Relaxed surfaces of Cu3SbSe4 (P-43m)

Miller indices refer to the conventional cell with roughly a = 5.6 Å. A slab's termination, or an adsorbate's site, needn't be the most stable one. Unless it was free, the lattice is the bulk crystal's, which may come from another functional.

A (111) slab (9 Cu, 3 Sb and 12 Se atoms), relaxed in RPBE with the first 8 atoms held:
24
Lattice="8.1952 0 0 4.0976 7.0972 0 0 0 21.8646" pbc="T T F"
Se 8.195 2.527 10.486
Se 6.286 5.834 10.486
Se 10.105 5.834 10.486
Se 4.098 2.366 10.713
Sb 0 0 11.379
Cu 4.098 0 11.379
Cu 2.049 3.549 11.379
Cu 6.146 3.549 11.379
Se 1.962 1.133 7.171
Se 6.233 1.133 7.171
Se 4.098 4.832 7.171
Se 8.195 4.731 7.46
Sb 4.098 2.366 8.043
Cu 8.195 2.406 7.984
Cu 6.181 5.894 7.984
Cu 10.209 5.894 7.984
Se 4.098 0.04 13.866
Se 2.083 3.529 13.866
Se 6.112 3.529 13.866
Se 0 0 14.292
Cu 2.04 1.178 14.27
Cu 6.155 1.178 14.27
Cu 4.098 4.741 14.27
Sb 8.195 4.731 15.033

A (111) slab (9 Cu, 3 Sb and 12 Se atoms), relaxed in RPBE with the first 12 atoms held:
24
Lattice="8.1952 0 0 4.0976 7.0972 0 0 0 21.8646" pbc="T T F"
Se 1.962 1.133 5.921
Se 6.233 1.133 5.921
Se 4.098 4.832 5.921
Se 8.195 4.731 6.21
Cu 8.195 2.406 6.734
Cu 6.181 5.894 6.734
Cu 10.209 5.894 6.734
Sb 4.098 2.366 6.793
Se 8.195 2.527 9.236
Se 6.286 5.834 9.236
Se 10.105 5.834 9.236
Se 4.098 2.366 9.463
Cu 6.176 3.565 10.106
Cu 10.215 3.565 10.106
Cu 8.195 7.064 10.106
Sb 0 0 10.216
Se 4.098 0.039 12.604
Se 2.083 3.529 12.604
Se 6.112 3.529 12.604
Cu 2.041 1.178 13.032
Cu 6.154 1.178 13.032
Cu 4.098 4.74 13.032
Se 0 0 13.137
Sb 8.195 4.731 13.772

A (111) slab with H added as an adsorbate (9 Cu, 1 H, 3 Sb and 12 Se atoms), relaxed in RPBE with the first 13 atoms held:
25
Lattice="8.1952 0 0 4.0976 7.0972 0 0 0 21.8646" pbc="T T F"
Sb 8.195 4.731 5.582
Se 0 0 6.323
Cu 2.04 1.178 6.345
Cu 6.155 1.178 6.345
Cu 4.098 4.741 6.345
Se 4.098 0.04 6.749
Se 2.083 3.529 6.749
Se 6.112 3.529 6.749
Sb 0 0 9.236
Cu 4.098 0 9.236
Cu 2.049 3.549 9.236
Cu 6.146 3.549 9.236
Se 4.098 2.366 9.901
Se 8.195 2.499 10.12
Se 6.262 5.848 10.12
Se 10.128 5.848 10.12
Cu 8.195 2.296 12.629
Sb 4.098 2.366 12.579
Cu 6.086 5.949 12.629
Cu 10.304 5.949 12.629
Se 8.195 4.731 13.138
Se 1.97 1.138 13.492
Se 6.225 1.138 13.492
Se 4.098 4.822 13.492
H 8.195 4.731 14.622

A (111) slab with H added as an adsorbate (9 Cu, 1 H, 3 Sb and 12 Se atoms), relaxed in RPBE with the first 13 atoms held:
25
Lattice="8.1952 0 0 4.0976 7.0972 0 0 0 21.8646" pbc="T T F"
Sb 8.195 4.731 5.582
Se 0 0 6.323
Cu 2.04 1.178 6.345
Cu 6.155 1.178 6.345
Cu 4.098 4.741 6.345
Se 4.098 0.04 6.749
Se 2.083 3.529 6.749
Se 6.112 3.529 6.749
Sb 0 0 9.236
Cu 4.098 0 9.236
Cu 2.049 3.549 9.236
Cu 6.146 3.549 9.236
Se 4.098 2.366 9.901
Se 6.274 5.841 10.089
Se 8.206 2.506 10.162
Se 10.128 5.835 10.162
Cu 5.642 6.205 12.383
Sb 4.179 2.319 12.561
Cu 8.323 2.285 12.642
Cu 10.378 5.844 12.642
H 7.385 5.199 12.954
Se 6.31 1.089 13.405
Se 8.587 4.505 13.546
Se 2.078 1.095 13.574
Se 4.188 4.75 13.574
